Relaxed surfaces of Au3Hg (Pmma)

Miller indices refer to the conventional cell with roughly a = 5.6 Å, b = 4.1 Å, c = 14.0 Å. A slab's termination, or an adsorbate's site, needn't be the most stable one. Unless it was free, the lattice is the bulk crystal's, which may come from another functional.

A (013) slab (48 Au and 16 Hg atoms), relaxed in r2SCAN with the first 26 atoms held:
64
Lattice="5.6017 0 0 0 18.6771 0 0 0 26.7047" pbc="T T F"
Au 1.4 9.121 11.254
Au 4.201 9.16 11.288
Hg 1.4 18.473 11.266
Au 0 6.644 11.81
Au 2.801 6.644 11.81
Au 0 15.983 11.81
Au 2.801 15.983 11.81
Au 1.4 4.129 12.332
Au 4.201 4.168 12.366
Hg 4.201 13.493 12.354
Au 0.009 1.663 12.897
Au 2.792 1.663 12.897
Hg 1.4 11.439 13.279
Hg 4.201 17.833 13.426
Au 2.81 8.932 13.808
Au 5.593 8.932 13.808
Au 1.4 6.427 14.339
Au 4.201 6.466 14.373
Hg 1.4 15.779 14.351
Au 0 3.95 14.895
Au 2.801 3.95 14.895
Au 0 13.289 14.895
Au 2.801 13.289 14.895
Au 1.4 1.435 15.416
Hg 4.201 10.799 15.439
Au 4.201 1.474 15.45
Hg 1.4 16.446 7.753
Au 2.817 14.023 7.895
Au 5.585 14.023 7.895
Au 1.4 11.615 8.027
Au 4.201 11.642 8.089
Au 2.804 9.287 8.55
Au 5.599 9.287 8.55
Au 2.828 -0.001 8.745
Au 5.574 -0.001 8.745
Hg 1.4 2.435 8.657
Au 1.4 6.966 9.163
Au 4.201 6.967 9.166
Hg 4.201 16.173 9.218
Au 2.806 4.584 9.761
Au 5.597 4.584 9.761
Hg 4.201 2.002 10.269
Hg 1.4 13.962 10.497
Au 2.823 11.555 10.738
Au 5.579 11.555 10.738
Au 0.022 17.717 15.967
Au 2.778 17.717 15.967
Hg 4.201 15.31 16.208
Hg 1.4 8.593 16.436
Au 0.005 6.011 16.943
Au 2.796 6.011 16.943
Au 1.4 3.627 17.539
Au 4.201 3.628 17.541
Hg 1.4 13.099 17.487
Hg 4.201 8.159 18.048
Au 0.028 10.596 17.96
Au 2.773 10.596 17.96
Au 0.003 1.308 18.154
Au 2.798 1.308 18.154
Au 1.4 17.63 18.616
Au 4.201 17.657 18.678
Au 0.017 15.249 18.81
Au 2.784 15.249 18.81
Hg 4.201 12.825 18.952

A (001) slab (12 Au and 4 Hg atoms), relaxed in r2SCAN with the first 7 atoms held:
16
Lattice="4.0955 0 0 0 5.6017 0 0 0 27.3485" pbc="T T F"
Hg 0 4.201 11.083
Au 2.048 0.009 12.624
Au 2.048 2.792 12.624
Au 0 1.4 14.109
Au 0 4.201 14.161
Au 2.048 0 15.661
Au 2.048 2.801 15.661
Hg 2.048 4.201 7.308
Au 0 0.03 8.646
Au 0 2.771 8.646
Hg 2.048 1.4 10.142
Au 0 1.4 17.107
Au 0 4.201 17.258
Au 2.048 2.819 18.723
Au 2.048 5.584 18.723
Hg 0 1.4 20.142

A (012) slab (36 Au and 12 Hg atoms), relaxed in r2SCAN with the first 16 atoms held:
48
Lattice="5.6017 0 0 0 16.2779 0 0 0 24.3037" pbc="T T F"
Au 0 9.169 10.649
Au 2.801 9.169 10.649
Hg 1.4 14.156 11.183
Hg 1.4 2.342 11.413
Au 1.4 6.798 11.638
Au 4.201 6.843 11.664
Au 2.81 11.794 12.177
Au 5.593 11.794 12.177
Au 0 0 12.419
Au 2.801 0 12.419
Au 0.009 4.484 12.66
Au 2.792 4.484 12.66
Au 1.4 9.435 13.174
Au 4.201 9.48 13.2
Hg 4.201 13.936 13.425
Hg 4.201 2.122 13.655
Au 2.805 11.198 7.239
Au 5.597 11.198 7.239
Au 1.4 8.891 7.942
Au 4.201 8.89 7.941
Hg 1.4 16.11 8.048
Hg 1.4 4.438 8.309
Au 2.821 13.764 8.495
Au 5.581 13.764 8.495
Au 2.836 2.07 8.904
Au 5.567 2.07 8.904
Au 2.807 6.734 9.06
Au 5.596 6.734 9.06
Au 1.4 11.529 9.697
Au 4.201 11.591 9.717
Hg 4.201 15.931 9.854
Hg 4.201 4.312 10.015
Au 2.802 7.023 14.15
Au 5.601 7.023 14.15
Hg 1.4 11.965 14.775
Hg 1.4 0.222 14.97
Au 1.4 4.743 15.331
Au 4.201 4.775 15.383
Au 0.011 9.55 15.766
Au 2.79 9.55 15.766
Au 0.029 14.154 15.975
Au 2.772 14.154 15.975
Au 0.029 2.485 16.165
Au 2.772 2.485 16.165
Au 1.4 7.235 16.64
Hg 4.201 11.805 16.575
Hg 4.201 0.162 16.733
Au 4.201 7.257 16.658

A (015) slab (60 Au and 20 Hg atoms), relaxed in r2SCAN with the first 32 atoms held:
80
Lattice="5.6017 0 0 0 24.8435 0 0 0 26.2007" pbc="T T F"
Hg 4.201 1.391 11.544
Au 0.009 3.951 11.655
Au 2.792 3.951 11.655
Au 1.4 6.48 11.72
Hg 4.201 18.921 11.748
Au 4.201 6.509 11.762
Au 0 9.046 11.839
Au 2.801 9.046 11.839
Au 0 21.468 11.839
Au 2.801 21.468 11.839
Au 1.4 11.583 11.916
Hg 1.4 24.015 11.93
Au 4.201 11.612 11.959
Au 2.81 14.141 12.024
Au 5.593 14.141 12.024
Hg 1.4 16.702 12.134
Hg 4.201 22.858 13.863
Au 0.009 0.575 13.974
Au 2.792 0.575 13.974
Au 1.4 3.104 14.039
Au 4.201 3.133 14.081
Hg 4.201 15.545 14.067
Au 0 5.67 14.158
Au 2.801 5.67 14.158
Au 1.4 8.208 14.235
Au 0 18.092 14.158
Au 2.801 18.092 14.158
Hg 1.4 20.639 14.249
Au 4.201 8.237 14.277
Au 2.81 10.766 14.343
Au 5.593 10.766 14.343
Hg 1.4 13.326 14.453
Au 0.006 3.6 7.318
Au 2.795 3.6 7.318
Hg 4.201 1.208 7.468
Hg 1.4 5.954 7.716
Hg 4.201 5.096 9.27
Au 2.804 7.699 9.334
Au 5.598 7.699 9.334
Au 1.4 10.148 9.358
Au 4.201 10.146 9.375
Au 2.804 12.552 9.403
Au 5.599 12.552 9.403
Au 1.4 14.944 9.46
Au 4.201 14.963 9.519
Hg 4.201 22.333 9.462
Au 0.026 24.788 9.532
Au 2.775 24.788 9.532
Hg 1.4 2.469 9.661
Au 2.828 17.356 9.681
Au 5.574 17.356 9.681
Hg 1.4 19.723 10.103
Hg 4.201 19.782 15.889
Hg 4.201 12.406 16.144
Au 0.021 22.176 16.286
Au 2.78 22.176 16.286
Au 1.4 24.634 16.402
Au 4.201 24.666 16.446
Au 2.803 2.304 16.466
Au 5.6 2.304 16.466
Au 1.4 4.817 16.511
Au 0.03 14.817 16.484
Au 2.771 14.817 16.484
Au 4.201 4.903 16.631
Hg 1.4 17.357 16.629
Au 2.814 7.409 16.685
Au 5.589 7.409 16.685
Hg 1.4 9.93 16.816
Hg 4.201 16.736 17.988
Au 0.016 19.12 18.43
Au 2.785 19.12 18.43
Au 1.4 21.478 18.824
Au 2.807 3.858 18.938
Au 5.596 3.858 18.938
Au 4.201 21.481 18.904
Au 1.4 1.417 19.03
Au 4.201 1.432 19.021
Au 0 23.867 19
Au 2.8 23.867 19
Hg 1.4 6.374 19.057
